Relaxed structures from a DFT study of a free-standing (001) film of 6 cation layers cut from tetragonal (P42/nmc) Hf0.5Zr0.5O2; indexed on a 3.6 × 3.6 × 5.2 Å cell, Hf and Zr in alternate planes, with 2 HF taken up on each face per 26 Å² cell

They can include metastable forms, forms that only their symmetry keeps from distorting, and reference structures, such as a clean host or a free molecule. Many lattices were held, and may come from another functional. Learned potentials proposed many of the starting structures, and made any amorphous part.

A film (4 F, 4 H, 6 Hf, 24 O and 6 Zr atoms), relaxed in r2SCAN+rVV10:
44
Lattice="5.0628 0 0 0 5.0632 0 0 0 30.5" pbc="T T F"
H 1.868 3.022 7.023
O 1.234 3.665 7.365
H 4.965 0.459 7.5
O 3.788 4.328 7.681
O 0.585 1.103 7.816
F 3.034 1.813 7.981
Hf 4.778 2.869 8.56
Zr 2.227 5.012 8.692
O 0.976 3.713 9.93
F 4.177 1.414 10.059
O 3.555 3.917 10.234
O 1.592 1.041 10.424
Zr 2.51 2.549 11.39
Hf 0.044 5.022 11.418
O 3.708 1.223 12.454
O 1.321 3.783 12.495
O 1.139 1.215 12.918
O 3.882 3.792 12.858
Zr 2.547 0.005 13.937
Hf 5.055 2.531 13.995
O 3.792 1.284 15.03
O 1.266 3.776 15.048
O 1.273 1.248 15.472
O 3.799 3.82 15.453
Hf 0.01 0.001 16.505
Zr 2.518 2.527 16.565
O 3.926 1.318 17.583
O 1.184 3.805 17.643
O 1.358 1.31 18.048
O 3.745 3.813 18.006
Hf 5.022 2.575 19.083
Zr 2.556 5.048 19.11
O 3.475 1.493 20.076
O 1.511 3.68 20.267
F 0.89 1.121 20.443
O 4.091 3.884 20.571
Zr 2.839 2.585 21.809
Hf 0.288 4.728 21.941
F 2.032 0.721 22.521
O 4.481 1.43 22.684
O 1.278 3.269 22.82
H 0.1 2.075 23
O 3.831 3.932 23.135
H 3.198 4.574 23.477

A film (4 F, 4 H, 6 Hf, 24 O and 6 Zr atoms), relaxed in r2SCAN+rVV10:
44
Lattice="5.0628 0 0 0 5.0632 0 0 0 29.7" pbc="T T F"
F 1.181 3.775 7.011
H 4.874 4.96 6.978
H 3.035 2.425 7.13
O 1.845 1.284 7.277
O 3.672 3.127 7.426
O 4.405 0.482 7.587
Hf 0.367 2.219 8.175
Zr 2.548 4.793 8.309
O 1.173 3.539 9.54
F 3.964 1.644 9.667
O 1.389 1.036 9.819
O 3.581 4.156 10.046
Zr 2.497 2.595 11.032
Hf 0.05 5.058 10.982
O 3.79 1.15 12.082
O 1.248 3.888 12.11
O 1.274 1.361 12.444
O 3.748 3.658 12.518
Zr 2.554 0.003 13.562
Hf 5.059 2.514 13.575
O 1.274 3.712 14.641
O 3.787 1.346 14.672
O 1.275 1.189 15.029
O 3.784 3.887 15.06
Hf 0.002 0.021 16.126
Zr 2.506 2.532 16.14
O 1.313 3.939 17.183
O 3.786 1.173 17.257
O 1.27 1.385 17.619
O 3.813 3.71 17.591
Hf 5.01 2.54 18.72
Zr 2.563 5.003 18.668
O 1.478 3.442 19.655
O 3.67 1.5 19.882
F 1.095 0.891 20.033
O 3.886 4.059 20.161
Zr 2.512 2.806 21.393
Hf 4.692 0.317 21.526
O 0.653 2.054 22.113
O 1.387 4.472 22.275
O 3.214 1.252 22.425
H 2.024 0.111 22.571
H 0.185 2.639 22.722
F 3.878 3.825 22.691

A film (4 F, 4 H, 6 Hf, 24 O and 6 Zr atoms), relaxed in r2SCAN+rVV10:
44
Lattice="5.0628 0 0 0 5.0632 0 0 0 29.9" pbc="T T F"
H 2.807 2.877 7.021
H 0.265 4.764 7.022
F 4.096 0.972 7.474
F 1.537 1.638 7.481
O 3.42 3.462 7.485
O 0.877 4.169 7.476
Hf 5.014 2.591 8.603
Zr 2.482 5.059 8.598
O 1.094 1.117 9.84
O 3.64 1.471 9.833
O 1.352 3.641 9.842
O 3.899 4.009 9.847
Hf 5.03 0.04 11.146
Zr 2.499 2.547 11.142
O 3.802 1.085 12.415
O 1.254 1.503 12.423
O 3.729 3.615 12.423
O 1.182 4.035 12.415
Zr 2.492 0.024 13.68
Hf 5.024 2.564 13.676
O 3.77 1.506 14.946
O 1.22 3.615 14.945
O 1.222 1.083 14.956
O 3.767 4.037 14.955
Hf 5.022 0.034 16.224
Zr 2.491 2.556 16.22
O 3.725 1.085 17.477
O 1.177 1.504 17.484
O 3.8 3.619 17.485
O 1.253 4.035 17.477
Zr 2.495 0.018 18.758
Hf 5.027 2.573 18.754
O 1.347 1.112 20.057
O 3.894 1.479 20.053
O 1.088 3.65 20.061
O 3.634 4.005 20.067
Hf 5.009 0.061 21.297
Zr 2.477 2.53 21.301
O 3.415 0.932 22.415
O 0.871 1.64 22.423
F 4.09 3.506 22.426
F 1.531 4.172 22.419
H 2.802 0.347 22.879
H 0.26 2.235 22.877

A film (4 F, 4 H, 6 Hf, 24 O and 6 Zr atoms), relaxed in r2SCAN+rVV10:
44
Lattice="5.0628 0 0 0 5.0632 0 0 0 30.9" pbc="T T F"
F 1.569 4.629 6.981
H 4.641 4.24 7.173
H 1.74 2.065 7.304
F 4.16 1.141 7.723
O 4.021 3.723 7.715
O 1.675 1.912 8.258
Zr 2.565 4.956 8.657
Hf 4.888 2.455 9.14
O 0.902 4.283 9.616
O 3.528 1.152 10.159
O 3.588 3.691 10.298
O 0.856 1.736 10.814
Hf 4.929 4.974 11.351
Zr 2.574 2.43 11.695
O 1.583 4.289 12.215
O 3.981 1.183 12.758
O 3.969 3.712 12.912
O 1.589 1.756 13.455
Zr 2.572 4.963 13.978
Hf 4.93 2.439 14.31
O 0.868 4.251 14.845
O 3.577 1.169 15.367
O 3.577 3.701 15.532
O 0.868 1.72 16.054
Hf 4.931 4.97 16.588
Zr 2.573 2.43 16.921
O 1.589 4.287 17.444
O 3.97 1.18 17.987
O 3.982 3.714 18.141
O 1.585 1.757 18.684
Zr 2.575 4.96 19.204
Hf 4.931 2.441 19.548
O 0.857 4.266 20.085
O 3.59 1.158 20.601
O 3.529 3.683 20.74
O 0.904 1.75 21.283
Hf 4.89 4.985 21.759
Zr 2.568 2.423 22.242
O 1.678 4.442 22.641
O 4.024 1.189 23.184
F 4.164 3.67 23.175
H 1.742 4.594 23.595
H 4.643 1.706 23.727
F 1.573 2.097 23.919
